Relaxed structures: amorphous In50Zn38Sn12 oxide

A learned potential made each cell by melting and quenching, and DFT then relaxed it at 0 K.

A cell of the glass, with its volume free (In22O59Sn5Zn16), relaxed in r2SCAN+rVV10:
102
Lattice="11.0322 0 0 0 11.0322 0 0 0 11.0322" pbc="T T T"
In 1.805 5.094 0.032
Zn 7.532 6.056 0.113
O 6.187 0.368 0.213
Zn 4.208 2.647 0.239
In 4.45 7.298 0.195
O 3.273 0.884 0.272
O 8.721 1.912 0.285
Zn 9.282 8.115 0.422
O 8.641 10.077 0.497
O 0.476 1.526 0.626
In 10.65 10.7 0.931
In 7.292 3.128 0.995
O 0.03 4.312 1.004
O 4.684 9.274 1.128
O 2.839 3.723 1.274
O 2.472 6.976 1.266
O 7.418 7.704 1.317
In 6.727 9.669 1.41
O 5.304 5.855 1.499
O 1.405 9.631 1.481
O 5.422 2.929 1.773
O 8.147 4.89 1.827
O 10.199 7.036 1.767
In 3.079 10.775 2.098
In 1.22 2.749 2.272
Sn 10.062 5.169 2.648
Zn 6.867 6.344 2.614
In 4.245 4.588 2.76
O 9.968 10.235 2.922
Sn 2.187 7.567 3.177
Zn 10.147 8.227 3.221
O 1.589 0.93 3.355
O 10.62 3.307 3.427
O 7.665 1.803 3.539
O 0.745 5.957 3.545
O 3.318 9.208 3.524
O 6.833 9.901 3.496
Zn 5.714 2.043 3.585
O 4.213 0.903 3.661
O 2.616 3.507 3.916
Sn 8.481 0.023 3.993
O 3.392 6.178 4.105
O 6.143 6.838 4.283
O 0.761 8.471 4.31
O 5.789 3.981 4.376
O 9.002 5.132 4.475
In 0.661 10.495 4.492
Zn 7.765 3.622 4.619
O 8.866 7.893 4.557
In 4.417 10.328 4.911
In 1.85 5.075 5.035
Sn 7.018 8.429 5.105
O 10.058 0.603 5.192
In 2.56 1.889 5.209
Zn 10.278 2.595 5.153
O 8.03 10.093 5.769
O 2.456 10.866 5.839
In 5.601 5.566 5.865
In 9.304 6.528 6.052
O 5.296 8.926 6.079
O 5.856 0.743 6.182
O 8.585 2.743 6.22
O 0.713 2.427 6.444
O 3.552 2.896 6.727
O 7.254 7.035 6.702
In 8.014 0.81 6.851
O 1.363 5.261 6.966
O 6.398 4.236 7.456
O 4.326 5.741 7.474
Zn 5.68 10.156 7.504
O 9.597 5.221 7.648
O 9.803 8.016 7.633
In 5.232 2.136 7.681
Zn 2.571 10.891 7.744
Zn 0.144 3.977 7.754
Zn 10.9 1.35 7.899
In 2.881 4.368 8.147
O 9.379 0.16 8.342
In 8.23 3.664 8.281
O 4.31 0.224 8.413
O 7.153 1.759 8.544
Zn 10.396 9.591 8.55
In 7.654 7.875 8.588
O 1.128 0.208 8.852
O 10.055 2.872 8.928
Zn 10.436 6.56 8.9
O 6.88 9.758 8.922
Sn 5.453 5.086 9.151
O 4.567 3.202 9.407
O 1.599 3.459 9.522
O 6.099 6.897 9.771
O 0.991 6.551 9.857
O 3.396 8.74 9.874
In 7.911 0.4 10.019
O 8.849 6.907 9.984
O 3.689 5.585 10.096
Zn 1.774 1.564 10.156
O 7.14 4.326 10.173
In 4.535 10.458 10.338
O 10.77 9.2 10.389
In 1.577 8.343 10.783
Zn 10.296 2.943 10.853

A cell of the glass, with its volume free (In20O56Sn5Zn16), relaxed in r2SCAN+rVV10:
97
Lattice="10.7201 0 0 0 10.7201 0 0 0 10.7201" pbc="T T T"
O 9.733 2.579 0.069
Zn 6.931 6.323 0.08
In 4.12 8.283 0.345
Zn 9.904 6.316 0.416
Zn 0.882 3.305 0.548
O 4.13 3.926 0.56
O 8.2 7.694 0.725
O 7.337 4.587 0.855
O 0.266 7.78 1.215
O 3.374 0.783 1.335
O 5.417 6.887 1.359
O 5.501 9.524 1.352
In 6.704 0.517 1.46
O 10.564 4.799 1.472
Zn 1.67 10.681 1.577
O 10.5 0.253 1.894
In 8.912 3.621 1.857
O 2.78 8.924 2.017
Zn 9.719 9.049 2.03
O 1.663 2.813 2.232
In 4.443 5.285 2.202
O 2.485 5.897 2.37
In 6.834 8.203 2.453
O 7.774 2.042 2.557
O 8.102 9.95 2.642
Zn 4.26 10.079 2.938
In 3.396 2.103 2.988
Sn 1.534 7.557 2.985
O 5.349 1.057 3.089
In 1.036 4.421 3.347
O 4.83 3.619 3.386
In 9.292 0.778 3.665
O 7.914 6.924 3.706
O 0.116 8.868 3.721
O 9.961 3.138 3.815
O 0.337 6.216 4.044
Sn 6.4 2.379 4.149
O 5.759 9.141 4.094
O 2.94 0.447 4.338
O 4.988 6.19 4.273
O 7.34 4.067 4.651
O 2.403 8.169 4.798
O 2.402 4.06 4.949
In 9.69 7.454 4.949
Zn 1.425 9.96 4.994
O 7.542 0.975 5.108
Sn 6.858 6.003 5.147
Zn 4.22 4.514 5.191
In 4.378 8.059 5.23
O 10.536 0.405 5.299
Zn 9.23 4.15 5.293
O 8.717 9.155 5.669
O 5.13 2.574 5.796
Sn 6.878 9.874 5.823
O 8.663 5.866 6.1
Zn 0.084 1.952 6.236
In 3.695 1.125 6.252
O 6.388 7.753 6.284
O 4.936 10.162 6.376
Zn 1.632 4.124 6.708
O 5.661 5.231 6.707
O 1.976 2.109 6.867
O 10.347 3.692 6.861
O 10.587 7.592 6.991
O 1.447 9.804 7.169
Zn 5.983 3.392 7.332
O 3.929 7.721 7.28
In 9.942 9.813 7.25
In 1.861 7.601 7.61
O 7.493 10.247 7.813
O 2.162 5.495 7.913
Zn 9.317 6.4 7.913
Sn 5.676 6.868 8.025
Zn 4.394 9.552 8.188
O 10.166 1.177 8.304
In 1.579 0.842 8.511
O 3.664 0.527 8.556
O 7.468 2.981 8.563
O 4.594 3.172 8.699
In 9.56 3.387 8.823
O 7.569 6.876 8.8
Zn 7.122 1.046 8.969
O 9.885 9.136 9.306
In 3.247 4.649 9.416
O 9.889 5.367 9.417
O 5.54 8.539 9.367
O 5.186 5.712 9.574
In 7.774 8.852 9.607
O 1.951 2.835 9.743
O 2.54 7.907 9.708
In 6.084 3.691 10.218
In 3.808 1.771 10.3
Zn 0.86 8.64 10.27
O 1.237 10.608 10.342
O 7.948 0.028 10.513
In 9.947 0.497 10.506
O 5.908 1.605 10.536

A cell of the glass, with its volume free (In22O59Sn5Zn16), relaxed in r2SCAN+rVV10:
102
Lattice="10.9651 0 0 0 10.9651 0 0 0 10.9651" pbc="T T T"
O 4.112 1.28 0.035
O 7.636 6.257 0.115
O 2.037 6.553 0.065
O 0.631 9.58 0.071
O 9.907 1.74 0.29
O 7.263 3.24 0.282
Sn 0.617 4.933 0.306
In 9.7 10.682 0.277
O 10.378 6.652 0.514
In 2.76 10.742 0.548
In 3.609 3.189 0.616
O 8.344 9.182 0.776
In 3.994 7.12 0.909
O 1.663 3.457 1.096
O 4.614 5.08 1.116
O 5.83 8.015 1.342
In 0.796 7.914 1.361
Zn 8.927 5.776 1.676
O 1.574 0.69 1.889
In 0.09 2.21 2.039
O 10.379 4.49 1.967
Zn 7.842 2.94 2.066
O 4.082 10.185 2.09
O 9.972 0.121 2.474
O 2.662 7.673 2.454
Zn 7.338 8.582 2.485
In 5.026 0.851 2.875
O 4.066 2.731 2.855
Zn 4.894 4.621 2.972
O 6.934 1.481 3.08
O 6.774 4.361 3.147
O 8.305 6.919 3.074
Zn 0.676 10.38 3.079
O 0.178 8.482 3.201
O 9.327 2.585 3.387
Zn 1.756 6.603 3.914
In 3.562 9.166 3.857
O 8 9.566 4.008
O 1.065 2.743 4.065
In 8.795 0.6 4.16
O 3.401 5.249 4.212
O 5.16 7.84 4.294
Zn 7.396 5.853 4.378
In 9.565 7.94 4.426
In 10.393 4.048 4.535
O 0.028 6.088 4.61
O 1.929 10.327 4.568
In 6.853 3.036 4.796
In 3.033 3.223 4.808
O 4.967 10.675 4.765
Zn 1.064 1.1 5.226
O 8.458 4.375 5.402
O 2.584 7.686 5.383
In 6.425 9.184 5.428
O 7.698 1.445 5.732
O 6.004 5.502 5.668
Sn 4.258 6.521 5.672
O 10.365 0.381 5.824
O 4.997 2.822 5.774
O 7.95 7.644 5.896
Zn 1.339 9.188 5.997
Zn 4.587 0.931 6.245
O 2.636 1.687 6.209
O 10.581 8.315 6.246
O 0.467 4.24 6.552
In 0.233 6.321 6.818
O 5.192 7.846 7.02
O 7.253 10.005 7.129
O 3.793 5.163 7.174
Zn 8.503 4.103 7.317
In 6.938 6.5 7.316
O 9.286 5.872 7.645
In 8.983 8.919 7.613
In 7.811 0.95 7.725
Zn 5.239 3.622 7.671
Zn 10.718 0.38 7.766
O 1.362 9.972 7.789
O 4.205 10.93 7.935
Zn 2.479 0.75 7.99
O 1.914 7.064 8.147
O 9.162 2.558 8.236
O 6.15 1.969 8.389
In 0.266 3.33 8.392
O 6.814 4.734 8.393
In 4.569 8.965 8.623
O 0.975 1.481 8.817
O 7.651 7.75 8.898
O 9.262 10.683 8.919
Sn 3.175 5.656 9.013
O 10.381 7.994 8.968
Sn 1.246 8.641 9.267
O 1.625 4.504 9.465
Zn 5.27 0.796 9.555
O 4.34 4.031 9.647
In 9.246 6.361 9.663
O 4.665 6.909 9.774
O 5.908 9.869 9.922
O 10.074 4.401 9.987
O 3.035 9.154 10.111
Zn 8.789 2.853 10.178
In 6.17 4.82 10.479
Sn 6.919 8.322 10.672

A cell of the glass, with its volume free (In20O56Sn5Zn16), relaxed in r2SCAN+rVV10:
97
Lattice="10.751 0 0 0 10.751 0 0 0 10.751" pbc="T T T"
In 2.023 6.134 0.086
O 1.304 2.234 0.327
Zn 1.1 9.141 0.32
O 4.269 2.071 0.369
O 7.059 0.653 0.531
O 6.448 3.706 0.502
O 7.719 8.5 0.452
In 9.462 7.112 0.759
Zn 4.455 7.313 1.149
O 2.301 10.457 1.079
O 9.677 0.352 1.369
Zn 6.476 9.826 1.46
O 3.674 4.483 1.63
In 8.192 2.102 1.74
In 7.242 5.173 1.782
O 2.54 7.002 1.896
O 10.675 8.447 1.86
O 4.858 8.931 1.985
In 0.741 1.309 2.107
O 9.116 5.867 2.402
In 4.405 2.704 2.487
O 5.722 6.396 2.455
O 10.077 2.866 2.691
O 5.294 0.863 2.858
In 3.509 10.317 2.881
O 7.108 3.484 3.036
O 2.61 1.519 3.133
In 9.342 9.742 3.128
Zn 1.093 7.771 3.232
O 7.288 9.222 3.188
In 3.356 5.583 3.391
O 8.092 0.917 3.596
In 10.45 4.705 3.61
Sn 5.824 7.926 3.758
O 0.064 0.319 3.914
O 2.213 9.156 4.012
O 1.32 5.979 4.154
O 3.8 3.746 4.256
Sn 6.373 0.334 4.487
Zn 9.715 1.798 4.498
O 10.096 8.397 4.612
O 4.954 9.581 4.596
O 4.233 6.963 4.734
Zn 7.523 3.893 4.852
In 2.482 2.366 5.095
O 0.536 3.223 5.132
O 9.122 5.141 5.209
Zn 0.8 9.933 5.339
O 6.814 7.353 5.423
Zn 3.318 8.63 5.516
In 8.856 7.196 5.706
O 5.21 1.283 5.897
O 8.581 2.339 6.005
O 6.17 4.456 5.984
Zn 1.556 6.605 5.999
O 7.346 10.138 5.973
O 2.108 0.607 6.188
Zn 5.328 6.084 6.364
O 1.461 8.421 6.571
In 9.969 3.782 6.719
Zn 6.125 8.92 6.798
O 3.308 2.981 7.037
Zn 3.832 0.3 7.083
In 5.467 2.946 7.131
O 3.276 6.008 7.166
O 4.185 9.132 7.186
O 10.203 10.657 7.186
O 0.598 5.463 7.262
In 8.231 0.639 7.351
Zn 0.908 1.13 7.684
Sn 2.197 4.366 7.835
O 9.241 7.515 7.775
O 5.888 7.332 7.991
O 0.605 2.976 8.219
O 8.771 4.624 8.159
In 0.338 8.954 8.219
O 7.019 2.045 8.505
In 3.777 7.597 8.55
Zn 10.047 5.989 8.718
O 5.638 4.29 8.752
O 7.594 9.893 8.76
O 4.197 0.729 8.936
In 7.511 7.716 9.189
O 1.4 10.716 9.188
Sn 7.54 3.912 9.52
O 1.922 7.893 9.581
O 2.496 4.379 9.759
Zn 5.802 1.208 9.929
O 10.149 8.751 10.055
Zn 0.047 3.394 10.206
Sn 2.715 1.015 10.3
O 4.209 6.45 10.278
O 7.869 5.924 10.409
In 4.499 4.233 10.482
O 0.017 5.61 10.492
In 8.735 10.289 10.467
O 8.967 2.945 10.618

A cell of the glass, with its volume free (In22O59Sn5Zn16), relaxed in r2SCAN+rVV10:
102
Lattice="10.8719 0 0 0 10.8719 0 0 0 10.8719" pbc="T T T"
In 1.39 6.707 0.119
O 1.578 0.768 0.486
In 10.383 1.172 0.646
O 5.981 7.498 0.603
O 8.185 5.235 0.663
O 5.455 4.458 0.803
O 3.417 9.539 0.777
O 2.092 3.803 0.965
Zn 7.14 3.281 1.054
O 3.213 6.856 1.123
O 9.16 2.764 1.161
O 10.8 5.678 1.405
O 8.739 8.136 1.464
Zn 3.885 3.635 1.564
Zn 10.476 8.96 1.597
In 4.05 0.48 1.726
O 6.087 10.701 1.811
In 5.091 6.188 2.078
In 6.772 8.726 2.215
O 10.226 10.73 2.216
Sn 8.96 6.331 2.266
Zn 1.046 4.379 2.495
In 2.783 8.62 2.511
O 4.25 2.25 2.812
O 0.882 8.027 2.807
O 7.081 2.82 3.046
O 6.998 6.615 3.007
Zn 9.112 3.092 3.166
O 4.682 8.205 3.234
O 0.198 2.748 3.309
O 2.631 10.743 3.253
In 7.109 0.689 3.449
O 4.373 4.962 3.591
In 0.522 0.546 3.725
O 9.081 4.946 3.68
O 7.213 9.543 4.103
Sn 5.346 3.258 4.268
O 1.366 5.303 4.262
O 9.373 7.474 4.344
O 9.021 0.76 4.447
Zn 3.34 1.045 4.721
O 5.644 1.295 4.834
In 0.594 7.349 4.779
In 7.696 6.068 4.956
Zn 3.174 5.566 5.057
In 9.024 9.455 5.11
O 3.579 2.917 5.304
In 0.628 3.602 5.289
In 4.608 8.701 5.253
O 0.252 9.758 5.263
O 1.245 1.528 5.44
O 2.765 7.578 5.551
O 6.396 4.364 5.658
O 6.099 7.346 5.969
Zn 9.136 1.659 6.084
O 2.935 10.433 6.084
O 9.652 3.528 6.199
Zn 6.134 1.037 6.643
O 5.562 9.989 6.567
Sn 1.062 0.072 6.848
O 3.611 5.186 6.929
O 8.195 5.915 6.949
O 0.384 6.801 6.854
In 5.536 5.78 7.241
O 8.777 9.225 7.203
O 7.66 1.919 7.34
In 3.295 2.915 7.329
O 1.336 3.788 7.3
Zn 7.771 3.895 7.322
Zn 2.054 7.798 7.431
O 10.251 0.948 7.554
Zn 3.993 10.78 7.616
In 6.822 8.786 7.696
O 4.872 1.68 8
Sn 9.884 5.934 7.998
Zn 10.658 2.836 8.066
O 1.015 9.386 8.174
Zn 2.237 5.274 8.446
O 2.148 1.123 8.469
O 9.221 4.171 8.79
O 6.403 4.667 8.776
O 5.783 7.335 8.784
In 9.921 9.074 9.051
In 8.094 1.023 9.153
O 2.71 7.121 9.174
O 3.947 9.819 9.226
O 6.758 10.304 9.169
O 3.328 3.784 9.308
O 8.95 7.22 9.293
O 0.473 5.574 9.481
Zn 5.338 0.573 9.826
Zn 5.303 3.407 9.806
O 0.223 2.657 10.024
In 2.021 10.088 10.022
In 7.134 6.265 10.068
O 9.505 10.782 10.134
O 6.774 2.132 10.348
Sn 2.218 2.398 10.295
In 4.332 8.026 10.263
O 0.537 8.649 10.737
In 9.993 4.313 10.771
O 4.079 1.692 10.863

A cell of the glass, with its volume free (In20O56Sn5Zn16), relaxed in r2SCAN+rVV10:
97
Lattice="10.7307 0 0 0 10.7307 0 0 0 10.7307" pbc="T T T"
O 6.697 1.017 0.095
Sn 1.396 1.57 0.056
O 7.374 4.285 0.094
O 10.246 2.421 0.439
Zn 3.17 9.688 0.408
Zn 4.862 1.473 0.735
O 10.702 7.283 0.844
Zn 8.821 7.804 0.996
O 9.255 9.809 0.986
O 4.668 3.523 1.235
O 2.64 5.415 1.173
O 1.419 10.451 1.155
In 5.782 8.159 1.257
O 3.779 8.332 1.706
In 7.843 0.437 1.779
O 1.715 2.196 1.958
Sn 6.543 4.173 1.956
Zn 0.192 9.203 2.012
O 5.932 6.182 2.117
O 4.2 0.392 2.223
In 10.368 2.858 2.473
Zn 10.611 6.274 2.528
In 2.855 3.785 2.566
O 6.924 9.438 2.641
O 6.478 2.027 2.715
O 8.495 4.109 2.69
In 2.77 6.95 2.745
Zn 2.29 0.437 2.818
O 8.82 7.041 2.884
O 0.622 4.626 3.148
O 8.971 1.498 3.182
O 0.986 7.751 3.325
O 9.979 9.802 3.693
Sn 5.075 1.097 3.85
O 6.296 4.412 4.034
O 3.406 5.145 4.017
O 3.519 2.361 4.129
Zn 8.191 5.649 4.058
In 5.266 6.268 4.117
In 8.205 8.652 4.136
O 0.545 2.167 4.507
In 7.748 2.787 4.501
O 2.228 10.391 4.549
O 3.76 7.628 4.656
Zn 9.938 0.703 4.768
O 6.923 7.127 5.081
In 0.557 8.887 5.09
O 5.517 10.33 5.118
In 0.349 4.097 5.195
O 8.931 4.476 5.44
O 5.869 2.221 5.483
In 4.344 3.67 5.589
Zn 1.876 1.27 5.797
O 9.418 8.164 5.798
In 3.736 9.434 5.78
O 8.38 1.264 5.926
O 1.287 5.418 6.408
O 4.897 5.546 6.351
O 0.218 0.065 6.518
Zn 6.608 0.6 6.486
In 2.98 6.557 6.535
O 1.901 8.36 6.574
O 2.846 2.9 6.909
Sn 6.249 7.082 6.995
O 10.616 3.161 7.145
O 3.039 0.147 7.223
O 4.457 7.954 7.372
Zn 8.989 8.806 7.539
In 8.991 4.636 7.553
O 7.027 8.819 7.557
In 9.631 1.372 7.715
O 7.432 5.9 8.049
In 1.442 9.761 8.114
O 5.872 0.962 8.208
In 1.416 4.13 8.155
In 3.887 1.678 8.389
O 8.394 2.928 8.646
O 8.606 10.551 8.671
O 10.472 8.513 8.784
O 2.538 5.815 8.87
O 0.509 0.661 9.217
O 4.873 3.393 9.177
O 10.337 5.152 9.174
Zn 4.069 7.804 9.322
In 6.664 10.055 9.322
Zn 6.656 2.569 9.414
In 0.825 6.941 9.726
O 2.308 8.555 9.657
O 2.165 3.282 9.912
Zn 6.912 6 9.958
O 4.985 6.25 10.043
Zn 9.933 10.025 9.999
O 3.312 0.894 10.298
Zn 9.25 3.789 10.298
Sn 3.752 4.692 10.308
O 5.038 9.275 10.288
O 7.355 7.803 10.581
